Relaxed point defects in Li7Ti16N24 (Cmmm)

Each is one defect in a periodic cell, named by the atoms that it adds and removes. Nearby atoms may have rearranged, and its site needn't be the most stable one. Unless it was free, the lattice is the bulk crystal's, which may come from another functional.

One interstitial H atom (HLi14N48Ti32), relaxed in r2SCAN with the lattice free:
95
Lattice="5.9627 0 0 5.9627 8.2088 0 -14.9067 -20.5219 18.2328" pbc="T T T"
Ti 1.499 2.055 1.442
Ti 4.469 2.055 1.442
Ti 4.524 6.184 1.51
Ti 7.406 6.184 1.51
N 1.511 -0.012 1.721
N 4.458 -0.012 1.721
N 4.495 4.107 1.729
N 7.436 4.107 1.729
N 2.984 2.059 2.841
N 2.984 -2.051 2.866
N 0.003 -2.043 2.863
N 5.965 2.043 2.853
Ti 2.984 4.106 3.031
Ti 2.984 -0.006 3.072
Ti 5.965 0.043 3.055
Ti 5.965 4.073 3.074
N -1.487 -4.108 4.572
N 1.492 -4.108 4.572
Li 1.497 -2.051 4.551
Li 4.471 -2.051 4.551
N 1.49 0.006 4.568
N 4.478 0.006 4.568
Li 1.506 2.053 4.553
Li 4.462 2.053 4.553
Ti -2.979 -4.102 6.015
Ti 0.003 -4.102 6.027
Ti 0.003 0 6.025
Ti 2.984 0 6.034
N -2.979 -6.154 6.247
N 0.003 -2.051 6.246
N 2.984 -2.052 6.244
N 0.003 -6.155 6.251
N -4.468 -8.208 7.419
N -1.489 -8.208 7.419
N -1.488 -4.103 7.422
N 1.494 -4.103 7.422
Ti -1.488 -6.152 7.624
Ti 1.493 -6.152 7.624
Ti -1.488 -2.054 7.626
Ti 1.493 -2.054 7.626
Li -5.96 -8.208 9.104
Li -2.979 -8.207 9.103
N -2.979 -6.155 9.107
N 0.003 -6.156 9.107
Li -2.979 -4.103 9.106
Li 0.003 -4.103 9.108
N 0.003 -2.051 9.104
N 2.984 -2.051 9.104
Ti -4.469 -10.256 10.587
Ti -1.488 -10.256 10.587
Ti -4.469 -6.159 10.585
Ti -1.488 -6.159 10.585
N -4.469 -8.207 10.789
N -1.488 -8.207 10.789
N -1.487 -4.103 10.792
N 1.492 -4.103 10.792
N -5.96 -10.259 11.964
N -2.979 -10.259 11.959
N -2.979 -6.156 11.964
N 0.003 -6.156 11.966
Ti -8.941 -12.313 12.185
Ti -5.96 -12.313 12.177
Ti -5.96 -8.206 12.195
Ti -2.979 -8.207 12.184
N -7.454 -12.307 13.642
N -4.466 -12.307 13.642
N -4.468 -8.212 13.639
N -1.489 -8.212 13.639
Li -7.447 -14.364 13.659
Li -4.473 -14.364 13.659
Li -7.438 -10.26 13.658
Li -4.482 -10.26 13.658
Ti -8.941 -16.449 15.136
Ti -5.96 -12.319 15.138
Ti -11.923 -16.416 15.18
Ti -2.979 -12.27 15.155
N -8.941 -14.357 15.348
N -5.96 -14.364 15.344
N -5.96 -10.254 15.369
N -2.979 -10.271 15.358
N -10.412 -16.415 16.481
N -7.471 -16.415 16.481
N -7.433 -12.325 16.489
N -4.487 -12.325 16.489
Ti -10.382 -14.338 16.701
Ti -7.5 -14.338 16.701
Ti -13.408 -18.467 16.768
Ti -10.438 -18.467 16.768
N -11.923 -18.522 18.222
N -8.941 -18.424 18.222
Li -8.941 -16.408 18.222
H -5.96 -15.482 18.222
N -5.96 -14.45 18.222
N -8.941 -14.394 18.222
Li -5.96 -12.347 18.222
